Relaxed structures from a DFT study of interstitial O near the interface of amorphous Al2O3 on amorphous InGaZnO4

They can include metastable forms and reference structures, such as a clean host or a free molecule. Learned potentials proposed many of the starting structures, and made any amorphous part.

A periodic cell (Al52Ga20In20O159Zn20), relaxed in HSE06:
271
Lattice="11 0 0 0 11 0 0 0 25.6374" pbc="T T T"
O 7.592 9.471 0.221
O 0.278 9.919 0.22
Ga 8.314 3.762 0.305
In 2.598 3.971 0.486
O 5.711 7.196 0.63
Zn 6.944 0.241 0.661
Zn 3.558 0.57 0.667
Ga 5.703 5.32 1.076
O 8.999 5.343 1.053
In 10.976 6.144 1.147
In 3.594 7.531 1.064
O 1.408 7.724 1.106
In 9.426 9.09 1.05
O 5.869 3.246 1.177
O 3.851 5.411 1.29
O 3.079 2.235 1.625
O 9.09 2.71 1.628
Zn 0.003 2.894 1.615
O 3.376 9.817 1.56
O 0.406 0.968 1.721
Zn 1.494 9.669 1.797
O 0.937 4.481 2.182
O 5.857 0.328 2.327
O 9.682 7.539 2.512
O 8.833 10.592 2.464
Ga 5.867 2.144 2.583
O 6.406 5.591 2.868
Zn 8.459 5.811 2.903
Ga 10.394 0.305 3.095
O 4.327 7.715 3.072
Ga 2.892 2.046 3.424
In 4.335 9.891 3.431
O 0.447 9.735 3.46
Zn 8.906 2.88 3.55
O 1.113 6.722 3.683
O 7.203 2.099 3.849
O 4.637 2.707 3.88
Ga 10.79 7.982 3.928
Zn 5.032 4.711 4.003
Ga 1.382 4.88 3.966
O 2.982 0.36 4.079
In 7.414 10.943 4.134
O 9.312 4.603 4.253
Zn 2.921 7.136 4.274
In 6.053 7.36 4.322
O 1.684 3.015 4.361
O 6.081 9.401 4.363
O 10.156 1.472 4.495
O 3.243 5.198 4.589
Zn 1.688 10.187 4.961
O 7.927 6.984 5.07
O 3.021 8.827 5.164
Ga 5.713 2.433 5.509
O 8.8 10.114 5.453
O 6.184 4.237 5.576
Zn 0.197 2.918 5.683
O 10.712 8.152 5.712
O 6.462 0.841 5.89
O 0.878 4.927 5.875
In 8.307 5.105 5.96
O 5.062 6.852 6.138
In 2.817 4.103 6.405
In 9.848 0.475 6.548
O 4.148 2.387 6.615
In 8.76 8.342 6.639
Zn 0.32 6.571 6.696
O 1.016 10.842 6.653
In 3.871 8.283 6.994
Zn 2.755 0.946 7.1
O 9.828 2.569 7.073
O 1.559 2.608 7.22
O 4.175 10.384 7.343
Zn 5.705 5.401 7.354
O 9.462 6.378 7.373
O 1.713 7.705 7.659
In 6.336 10.854 7.668
O 7.537 4.509 7.794
O 7.09 8.875 7.839
Ga 0.845 9.366 7.805
O 8.35 0.539 8.074
O 4.01 4.555 8.092
O 10.072 9.495 8.167
In 8.113 2.616 8.486
Ga 4.401 2.697 8.568
O 6.091 1.941 8.653
In 0.255 3.026 8.794
Zn 8.718 5.612 9.022
O 3.318 1.152 9.117
O 4.216 8.331 9.085
O 5.899 6.127 9.239
Ga 3.877 10.205 9.234
O 1.928 9.754 9.336
O 10.951 1.163 9.64
In 6.321 8.142 9.625
O 9.474 3.834 9.663
Zn 1.982 7.668 9.67
In 9.403 10.829 9.773
O 5.685 10.415 9.851
Zn 1.649 0.505 10.131
O 1.655 3.871 10.057
Ga 4.495 5.303 10.086
O 8.248 7.035 10.34
O 4.49 3.434 10.358
Zn 6.199 1.271 10.537
O 8.149 1.439 10.554
O 0.3 6.855 10.575
O 3.067 6.433 10.684
Ga 2.901 2.993 11.198
Ga 9.791 7.682 11.181
O 10.001 9.538 11.289
In 1.171 5.239 11.615
O 2.238 1.377 11.723
In 9.197 2.791 11.665
Zn 7.217 5.956 11.767
Ga 4.194 7.488 11.843
O 3.396 9.373 11.764
O 5.269 5.848 11.862
O 5.876 8.445 11.918
O 5.276 1.21 12.207
Zn 5.08 10.312 12.224
O 10.999 3.378 12.365
O 8.14 4.419 12.392
O 2.786 4.196 12.564
O 10.186 0.832 12.871
Ga 0.94 1.47 12.986
O 9.292 7.62 12.996
Ga 10.531 9.905 13.108
O 7.942 7.234 13.248
Ga 2.422 9.101 13.31
Zn 4.339 4.884 13.393
O 0.694 8.346 13.361
O 3.408 7.385 13.475
O 0.448 5.564 13.567
Ga 5.925 2.001 13.688
Ga 6.574 8.39 13.747
O 7.786 2.12 13.795
O 1.363 10.717 13.827
O 5.869 3.811 13.961
Al 0.054 3.956 14.148
Al 7.749 3.996 14.065
O 6.244 10.146 14.06
O 1.007 2.491 14.432
Al 0.574 6.989 14.518
O 9.489 9.977 14.618
In 9.261 1.09 14.911
O 9.423 3.73 14.877
O 7.449 5.445 15.133
O 3.097 9.256 15.089
O 5.723 7.559 15.243
O 4.113 5.663 15.337
Al 3.632 7.483 15.307
O 5.293 1.424 15.368
O 1.946 6.736 15.582
O 10.21 7.182 15.602
Al 1.872 10.417 15.613
Al 6.157 10.895 15.664
O 3.059 3.387 15.881
Al 5.8 5.646 15.856
Al 8.646 6.439 16.04
Al 9.819 8.909 15.973
O 0.645 4.26 16.075
Al 2.43 5.049 16.065
Al 1.418 2.508 16.153
O 7.772 0.302 16.26
O 2.212 0.95 16.313
O 8.183 8.195 16.325
Al 4.576 2.722 16.439
O 0.443 9.615 16.369
O 10.522 1.862 16.533
Al 9.809 3.561 16.71
O 5.718 4.059 16.805
O 5.517 9.709 16.788
Al 6.517 8.186 16.928
O 8.938 5.133 17.227
O 8.067 2.795 17.263
O 3.9 7.646 17.266
O 6.626 6.358 17.387
Al 7.272 4.319 17.619
O 2.71 10.131 17.727
Al 7.866 1.141 17.813
O 2.47 5.227 17.834
Al 4.174 9.282 17.843
O 4.271 1.874 17.94
O 1.539 2.568 18.072
Al 0.959 9.559 18.091
Al 2.612 1 18.163
Al 2.715 6.867 18.355
O 10.324 3.509 18.522
Al 10.872 1.777 18.648
O 1.353 7.924 18.57
O 10.193 9.087 18.616
O 6.459 0.511 18.669
Al 1.144 4.299 18.662
O 6.737 8.477 18.705
O 0.855 0.197 18.829
O 9.303 0.81 18.775
O 0.112 5.735 18.948
Al 9.446 5.04 19.235
Al 7.196 6.767 19.153
O 7.458 4.722 19.337
O 8.93 6.819 19.345
Al 10.678 7.431 19.303
Al 5.089 1.478 19.494
O 4.547 9.319 19.628
Al 9.475 10.302 19.676
Al 6.37 9.944 19.799
O 3.314 0.854 19.912
O 3.468 6.721 19.946
O 1.901 4.228 20.344
O 0.457 1.914 20.447
O 5.948 6.372 20.356
O 5.97 2.781 20.459
O 7.982 10.162 20.511
Al 0.973 0.198 20.723
Al 4.85 7.749 20.742
Al 6.15 4.606 20.792
O 2.041 9.739 20.85
O 5.552 0.329 20.895
O 9.757 4.695 20.962
O 0.085 7.474 21.029
Al 3.74 10.426 20.964
Al 2.955 5.466 21.065
O 10.431 10.397 21.103
O 6.205 8.766 21.449
Al 1.312 2.991 21.479
O 4.38 4.564 21.644
Al 6.593 1.645 21.818
Al 0.053 5.772 21.815
Al 1.645 8.168 21.776
O 3.619 8.266 21.993
O 1.828 6.287 22.142
Al 7.588 9.609 22.138
O 8.254 2.34 22.249
O 7.179 4.849 22.306
Al 8.856 4.189 22.4
O 1.005 0.471 22.535
O 2.7 2.452 22.508
O 0.465 3.988 22.63
O 3.859 10.921 22.769
Al 4.153 3.358 22.92
Al 10.606 10.247 22.88
O 6.992 0.101 23.002
O 9.059 9.076 22.991
O 5.61 2.379 23.131
O 9.796 5.933 23.102
Al 2.471 0.852 23.309
O 0.765 8.862 23.274
O 5.038 6.467 23.577
Al 4.159 7.935 23.622
Al 6.58 5.768 23.707
Al 5.353 10.849 23.732
Al 9.292 7.463 23.761
Al 8.706 1.728 23.865
O 9.994 0.534 24.178
O 9.319 3.542 24.187
O 7.59 7.168 24.18
O 5.38 9.14 24.237
Al 0.105 3.939 24.318
O 4.079 3.487 24.682
O 2.843 8.061 24.753
O 2.147 0.547 24.967
Al 5.729 2.656 25.025
Al 1.054 8.403 25.005
O 6.702 4.621 25.096
O 5.209 0.822 25.223
O 7.516 1.966 25.179
O 1.014 5.132 25.214
O 10.28 7.671 25.224
Al 6.573 8.228 25.183
O 0.566 2.575 25.324
Al 0.439 0.752 25.493

A periodic cell (Al52Ga20In20O159Zn20, charge -2), relaxed in HSE06:
271
Lattice="11 0 0 0 11 0 0 0 25.6374" pbc="T T T"
O 7.591 9.469 0.238
O 0.265 9.908 0.225
Ga 8.288 3.771 0.269
Zn 6.846 0.227 0.549
In 2.577 3.946 0.469
Zn 3.594 0.533 0.653
O 5.702 7.204 0.65
Ga 5.679 5.301 1.048
O 8.969 5.354 1.02
O 5.865 3.213 1.148
In 10.953 6.126 1.099
In 3.559 7.516 1.086
O 1.381 7.706 1.095
In 9.424 9.085 1.089
O 3.829 5.399 1.26
O 9.054 2.689 1.548
O 3.369 9.753 1.503
O 3.052 2.213 1.581
Zn 10.971 2.868 1.627
O 0.384 0.943 1.698
Zn 1.503 9.657 1.804
O 5.618 0.321 2.085
O 0.888 4.478 2.179
Ga 5.84 2.066 2.537
O 9.777 7.504 2.485
O 8.904 10.43 2.676
O 6.379 5.553 2.82
Zn 8.477 5.809 2.886
Ga 10.471 0.262 3.135
O 4.312 7.739 3.093
In 4.422 9.913 3.345
Ga 2.904 2.006 3.385
Zn 8.826 2.809 3.468
O 0.565 9.725 3.523
O 1.246 6.731 3.749
O 7.165 1.897 3.804
O 4.646 2.65 3.845
Ga 10.895 7.957 3.902
O 2.997 0.301 3.984
Zn 5.013 4.678 4.004
Ga 1.373 4.853 3.959
In 6.117 7.37 4.127
O 9.224 4.526 4.176
O 1.709 2.96 4.332
O 6.198 9.454 4.32
O 10.094 1.533 4.355
Zn 3.021 7.138 4.506
In 7.659 10.935 4.479
O 3.231 5.159 4.596
O 7.983 6.963 4.855
Zn 1.823 10.191 5.067
O 3.24 8.882 5.291
Ga 5.705 2.344 5.498
O 6.204 4.138 5.477
Zn 0.097 2.647 5.634
O 10.675 8.069 5.672
O 0.75 4.756 5.799
In 8.187 5.047 5.845
O 8.938 10.208 5.927
O 5.235 6.79 5.98
O 6.59 0.875 6.098
In 2.728 3.935 6.309
In 8.702 8.24 6.536
O 4.134 2.29 6.551
Zn 0.217 6.415 6.603
O 1.062 10.641 6.796
In 4.569 8.518 6.881
O 1.458 2.439 7.126
O 9.762 2.304 7.197
O 9.315 6.325 7.22
Zn 2.72 0.855 7.442
Zn 5.664 5.396 7.359
In 9.965 0.166 7.475
O 1.704 7.362 7.504
O 6.814 8.795 7.589
O 7.478 4.437 7.706
O 4.185 10.463 7.659
Ga 1.054 9.043 7.757
O 3.973 4.567 7.897
In 6.305 10.947 7.952
Ga 4.441 2.825 8.427
O 10.306 9.034 8.404
In 8.103 2.596 8.501
O 8.261 0.329 8.709
O 6.081 1.99 8.686
In 0.26 2.927 8.766
Zn 8.534 5.703 8.927
O 4.261 8.028 8.908
O 3.223 1.668 9.217
O 6.134 6.007 9.321
Zn 2.377 7.075 9.271
O 2.018 9.662 9.277
O 10.73 0.997 9.483
O 9.545 4.042 9.491
In 6.533 8.094 9.596
Ga 3.861 9.745 9.574
O 1.585 3.928 9.946
O 5.649 10.225 9.895
O 8.556 7.347 10.036
Ga 10.251 8.111 10.116
O 0.586 6.866 10.339
Zn 1.13 10.944 10.347
O 4.664 3.458 10.354
Ga 4.872 5.266 10.423
Zn 5.989 1.944 10.701
O 7.972 2.12 10.697
O 3.288 6.28 10.746
In 9.066 0.269 10.756
Ga 2.847 2.778 10.791
O 10.595 9.668 11.193
O 1.93 1.287 11.47
In 9.13 3.603 11.481
In 1.361 5.286 11.573
O 6.027 8.127 11.642
O 3.571 9.311 11.609
Ga 4.319 7.44 11.926
O 7.861 10.091 11.88
Zn 5.8 10.202 11.932
O 5.31 1.088 12.235
O 5.305 5.733 12.183
O 10.93 3.466 12.359
O 2.788 3.894 12.364
Zn 7.109 6.532 12.409
O 8.034 4.818 12.599
O 10.188 0.774 12.781
Ga 0.829 1.706 12.805
Ga 10.84 9.944 13.098
Ga 2.6 9.166 13.233
Zn 4.237 4.569 13.444
O 0.831 8.373 13.361
O 0.546 5.62 13.525
O 3.413 7.452 13.477
O 8.169 7.581 13.629
Ga 7.898 9.377 13.565
O 1.475 10.774 13.744
Ga 5.985 1.784 13.753
O 7.822 2.149 13.841
O 5.819 3.609 14.003
Al 7.639 3.99 14.134
Al 0.03 4.054 14.181
O 6.44 10.283 14.165
O 0.853 2.473 14.403
Al 0.673 7.052 14.515
O 9.514 9.931 14.519
In 9.326 1.202 14.891
O 9.391 3.839 14.88
O 7.329 5.477 15.143
O 3.17 9.322 15.068
Al 8.467 6.854 15.236
O 4.051 5.61 15.259
Al 3.716 7.525 15.31
O 5.339 1.387 15.479
O 10.199 7.309 15.451
O 5.581 7.514 15.501
Al 1.93 10.474 15.517
O 1.976 6.801 15.631
O 3.046 3.381 15.829
Al 6.239 10.892 15.786
Al 5.7 5.75 15.937
O 0.677 4.317 15.997
Al 2.446 5.079 16.047
Al 1.394 2.548 16.11
Al 9.831 8.961 16.125
O 7.904 0.317 16.299
O 2.184 0.989 16.279
O 8.135 8.32 16.267
O 0.47 9.712 16.284
Al 4.605 2.77 16.404
O 10.498 1.948 16.534
Al 9.733 3.672 16.725
O 5.684 4.125 16.819
Al 6.486 8.162 16.939
O 5.527 9.743 16.874
O 8.021 2.883 17.242
O 8.942 5.187 17.292
O 3.808 7.685 17.326
O 6.57 6.351 17.506
Al 7.279 4.496 17.583
O 2.719 10.203 17.728
Al 7.885 1.242 17.806
O 2.451 5.239 17.824
Al 4.149 9.3 17.845
O 4.258 1.946 17.921
O 1.538 2.596 18.041
Al 0.981 9.632 18.005
Al 2.627 1.063 18.116
Al 2.628 6.894 18.349
O 10.114 9.142 18.407
O 10.363 3.554 18.516
O 1.288 8.002 18.537
O 6.471 0.584 18.637
Al 10.875 1.825 18.626
Al 1.13 4.324 18.662
O 6.745 8.508 18.723
O 0.816 0.216 18.801
O 9.299 0.893 18.791
O 0.135 5.791 18.964
Al 9.428 5.104 19.155
Al 7.194 6.798 19.175
Al 10.645 7.484 19.26
O 7.44 4.769 19.367
O 8.928 6.89 19.407
Al 5.093 1.545 19.452
O 4.535 9.359 19.63
Al 9.468 10.337 19.595
Al 6.367 9.986 19.753
O 3.299 0.915 19.879
O 3.406 6.763 19.938
O 1.895 4.233 20.335
O 0.458 1.923 20.425
O 5.956 2.825 20.442
O 5.925 6.422 20.389
O 7.986 10.189 20.465
Al 0.969 0.205 20.681
Al 4.821 7.789 20.729
Al 6.158 4.649 20.765
O 2.064 9.767 20.833
O 5.546 0.379 20.852
O 9.751 4.729 20.907
Al 3.74 10.5 20.905
Al 2.93 5.49 21.05
O 0.086 7.546 20.986
O 10.438 10.366 21.031
Al 1.296 3.002 21.464
O 6.173 8.823 21.452
O 4.355 4.6 21.634
Al 0.012 5.823 21.74
Al 6.586 1.689 21.784
Al 1.652 8.186 21.756
O 3.593 8.219 22.01
O 1.774 6.285 22.117
Al 7.588 9.635 22.088
O 8.259 2.353 22.213
O 7.184 4.864 22.293
Al 8.871 4.21 22.353
O 0.987 0.475 22.498
O 2.682 2.461 22.501
O 0.403 3.962 22.606
O 3.841 10.926 22.711
Al 10.598 10.247 22.83
Al 4.135 3.383 22.894
O 6.981 0.116 22.958
O 9.775 5.966 23.049
O 9.047 9.09 22.951
O 5.61 2.435 23.087
Al 2.453 0.849 23.285
O 0.759 8.877 23.259
O 5.035 6.456 23.621
Al 4.142 7.913 23.634
Al 6.583 5.771 23.692
Al 9.277 7.483 23.737
Al 5.337 10.822 23.652
Al 8.699 1.735 23.832
O 9.985 0.532 24.141
O 9.299 3.552 24.169
O 7.581 7.179 24.175
O 5.367 9.138 24.232
Al 0.091 3.91 24.298
O 4.063 3.497 24.658
O 2.819 8.037 24.749
O 2.142 0.526 24.943
Al 5.71 2.653 24.98
Al 1.037 8.403 24.995
O 5.166 0.831 25.1
O 7.486 1.948 25.122
O 6.687 4.621 25.078
O 1.001 5.108 25.187
O 10.262 7.679 25.198
Al 6.559 8.226 25.188
O 0.552 2.557 25.314
Al 0.437 0.735 25.481

A periodic cell (Al52Ga20In20O159Zn20, charge -1, net moment 1 μB), relaxed in HSE06:
271
Lattice="11 0 0 0 11 0 0 0 25.6374" pbc="T T T"
O 7.588 9.478 0.24
O 0.259 9.919 0.233
Ga 8.274 3.772 0.277
Zn 6.849 0.24 0.537
In 2.574 3.951 0.48
Zn 3.584 0.543 0.639
O 5.69 7.213 0.641
Ga 5.675 5.31 1.043
O 8.967 5.351 1.023
O 5.879 3.222 1.15
In 10.952 6.132 1.102
In 3.551 7.523 1.082
O 1.379 7.716 1.098
In 9.419 9.089 1.095
O 3.827 5.405 1.268
O 3.373 9.768 1.496
O 3.06 2.215 1.587
O 9.041 2.681 1.552
Zn 10.959 2.875 1.635
O 0.388 0.951 1.71
Zn 1.507 9.665 1.805
O 5.642 0.328 2.087
O 0.887 4.478 2.19
Ga 5.843 2.074 2.538
O 9.784 7.505 2.486
O 8.911 10.424 2.697
O 6.372 5.559 2.818
Zn 8.479 5.806 2.887
Ga 10.479 0.258 3.143
O 4.304 7.758 3.096
In 4.445 9.927 3.324
Ga 2.908 1.997 3.389
Zn 8.826 2.797 3.471
O 0.581 9.725 3.536
O 7.151 1.906 3.834
O 1.254 6.724 3.761
O 4.647 2.65 3.85
Ga 10.908 7.955 3.898
O 3.019 0.294 4.002
Zn 5.006 4.677 3.996
Ga 1.373 4.844 3.971
In 6.115 7.372 4.111
O 9.232 4.516 4.17
O 1.715 2.948 4.344
O 6.205 9.457 4.332
O 10.086 1.521 4.369
Zn 3.026 7.137 4.516
In 7.673 10.938 4.494
O 3.231 5.153 4.615
O 7.982 6.944 4.839
Zn 1.841 10.179 5.076
O 3.242 8.866 5.339
Ga 5.728 2.336 5.49
O 6.194 4.145 5.484
Zn 0.111 2.619 5.641
O 10.671 8.055 5.669
O 0.751 4.738 5.816
In 8.201 5.027 5.838
O 5.245 6.776 5.965
O 8.94 10.195 5.951
O 6.619 0.882 6.133
In 2.737 3.925 6.322
In 8.691 8.216 6.492
O 4.159 2.281 6.566
Zn 0.212 6.405 6.598
O 1.101 10.624 6.826
In 4.591 8.492 6.889
O 1.481 2.422 7.137
O 9.785 2.247 7.216
O 9.301 6.317 7.221
Zn 5.682 5.342 7.288
In 9.985 0.118 7.506
Zn 2.744 0.846 7.454
O 1.705 7.339 7.51
O 6.813 8.777 7.572
O 7.502 4.372 7.691
O 4.221 10.447 7.723
Ga 1.092 9.028 7.784
O 3.999 4.555 7.929
In 6.332 10.914 7.969
Ga 4.47 2.801 8.431
O 10.347 9.028 8.434
In 8.12 2.543 8.5
O 8.27 0.266 8.745
O 6.095 1.946 8.73
In 0.269 2.889 8.772
Zn 8.532 5.66 8.919
O 4.272 7.986 8.919
O 3.251 1.659 9.238
O 6.177 5.987 9.264
Zn 2.378 7.038 9.261
O 2.047 9.631 9.331
O 10.722 0.974 9.519
O 9.545 4 9.489
In 6.583 8.048 9.572
Ga 3.898 9.71 9.573
O 1.598 3.916 9.936
O 8.576 7.319 10.039
O 5.712 10.085 9.964
Ga 10.265 8.095 10.122
Ga 4.879 5.281 10.327
Zn 1.137 10.942 10.35
O 4.688 3.475 10.374
O 0.605 6.857 10.351
Zn 6.009 1.992 10.734
O 7.987 2.048 10.728
O 3.31 6.263 10.742
In 9.028 0.182 10.792
Ga 2.857 2.773 10.79
O 10.576 9.651 11.223
O 1.942 1.282 11.485
In 9.16 3.532 11.472
In 1.322 5.257 11.562
O 6.047 7.899 11.67
O 3.649 9.314 11.666
Ga 4.233 7.452 11.912
O 7.834 9.94 11.939
Zn 5.82 10.231 12
O 5.38 5.776 12.139
O 5.291 1.093 12.229
O 10.961 3.459 12.338
O 2.804 3.926 12.346
Zn 7.23 6.477 12.541
O 8.018 4.736 12.552
O 10.166 0.765 12.819
Ga 0.844 1.647 12.839
Ga 10.814 9.927 13.131
Ga 2.591 9.179 13.265
O 0.831 8.377 13.377
Zn 4.151 4.553 13.51
O 0.556 5.625 13.521
O 3.385 7.436 13.483
Ga 5.928 1.814 13.748
Ga 7.887 9.244 13.669
O 8.226 7.469 13.809
O 1.46 10.781 13.765
O 7.766 2.135 13.876
O 5.779 3.638 13.9
Al 7.621 3.966 14.109
Al 0.037 4.053 14.146
O 6.415 10.217 14.171
O 0.897 2.505 14.385
Al 0.672 7.05 14.527
O 9.495 9.905 14.551
O 9.389 3.851 14.815
In 9.288 1.176 14.897
O 7.263 5.416 15.123
O 3.166 9.333 15.073
O 4.027 5.608 15.243
Al 3.702 7.536 15.323
O 5.293 1.401 15.464
Al 8.563 6.633 15.548
O 10.258 7.289 15.536
O 5.554 7.519 15.493
O 1.979 6.813 15.64
Al 1.928 10.479 15.564
O 3.021 3.402 15.831
Al 6.202 10.904 15.769
Al 5.669 5.753 15.918
O 0.642 4.333 15.989
Al 1.366 2.56 16.108
Al 2.416 5.094 16.058
Al 9.835 8.933 16.143
O 7.858 0.341 16.29
O 2.17 1.014 16.29
O 8.161 8.265 16.344
O 0.458 9.725 16.301
Al 4.558 2.77 16.428
O 10.481 1.97 16.497
Al 9.74 3.713 16.659
O 5.646 4.123 16.811
Al 6.473 8.176 16.92
O 5.509 9.755 16.863
O 8.911 5.302 17.067
O 8.03 2.929 17.197
O 3.8 7.695 17.326
Al 7.262 4.52 17.52
O 6.559 6.351 17.478
O 2.7 10.211 17.708
Al 7.859 1.284 17.79
O 2.433 5.257 17.829
Al 4.137 9.313 17.848
O 4.216 1.955 17.939
O 1.492 2.632 18.04
Al 0.963 9.647 18.026
Al 2.583 1.076 18.136
Al 2.623 6.911 18.358
O 10.116 9.164 18.434
O 10.292 3.608 18.466
O 6.449 0.617 18.623
Al 10.838 1.867 18.621
O 1.285 8.016 18.55
Al 1.105 4.356 18.661
O 6.706 8.514 18.711
O 0.809 0.255 18.79
O 9.277 0.923 18.769
O 0.097 5.812 18.929
Al 9.411 5.125 19.194
Al 7.18 6.816 19.151
O 7.487 4.78 19.304
Al 10.637 7.504 19.267
O 8.914 6.903 19.377
Al 5.073 1.558 19.46
O 4.515 9.377 19.626
Al 9.45 10.371 19.593
Al 6.346 10.001 19.747
O 3.262 0.926 19.895
O 3.406 6.771 19.941
O 1.861 4.268 20.337
O 0.424 1.964 20.413
O 5.963 2.842 20.428
O 5.923 6.413 20.359
O 7.966 10.209 20.451
Al 0.957 0.24 20.675
Al 4.82 7.793 20.723
O 5.529 0.393 20.844
Al 6.157 4.654 20.756
O 2.032 9.781 20.823
O 9.756 4.743 20.919
Al 3.714 10.5 20.913
O 0.077 7.542 20.992
O 10.42 10.405 21.027
Al 2.924 5.505 21.057
O 6.173 8.823 21.431
Al 1.278 3.022 21.466
O 4.349 4.605 21.623
Al 6.583 1.7 21.783
Al 0.019 5.831 21.772
Al 1.64 8.206 21.758
O 3.59 8.257 21.997
O 1.78 6.309 22.131
Al 7.579 9.646 22.078
O 8.255 2.368 22.214
O 7.182 4.882 22.279
Al 8.868 4.227 22.367
O 0.976 0.512 22.485
O 2.67 2.486 22.497
O 0.401 3.988 22.618
O 3.827 10.944 22.71
Al 10.589 10.271 22.826
O 6.966 0.126 22.944
Al 4.127 3.4 22.896
O 9.039 9.104 22.941
O 5.602 2.45 23.079
O 9.763 5.978 23.058
Al 2.442 0.873 23.281
O 0.751 8.904 23.257
O 5.025 6.472 23.589
Al 4.132 7.93 23.625
Al 5.325 10.837 23.649
Al 6.573 5.786 23.683
Al 9.266 7.5 23.739
Al 8.702 1.752 23.831
O 9.982 0.544 24.141
O 9.296 3.563 24.173
O 7.57 7.193 24.172
O 5.36 9.15 24.224
Al 0.087 3.92 24.312
O 4.057 3.507 24.661
O 2.811 8.048 24.743
O 2.13 0.539 24.937
Al 5.707 2.667 24.975
Al 1.03 8.419 24.994
O 5.162 0.844 25.099
O 7.482 1.959 25.115
O 6.676 4.631 25.068
O 1 5.116 25.197
O 10.257 7.691 25.197
Al 6.551 8.241 25.185
O 0.542 2.565 25.326
Al 0.43 0.743 25.488
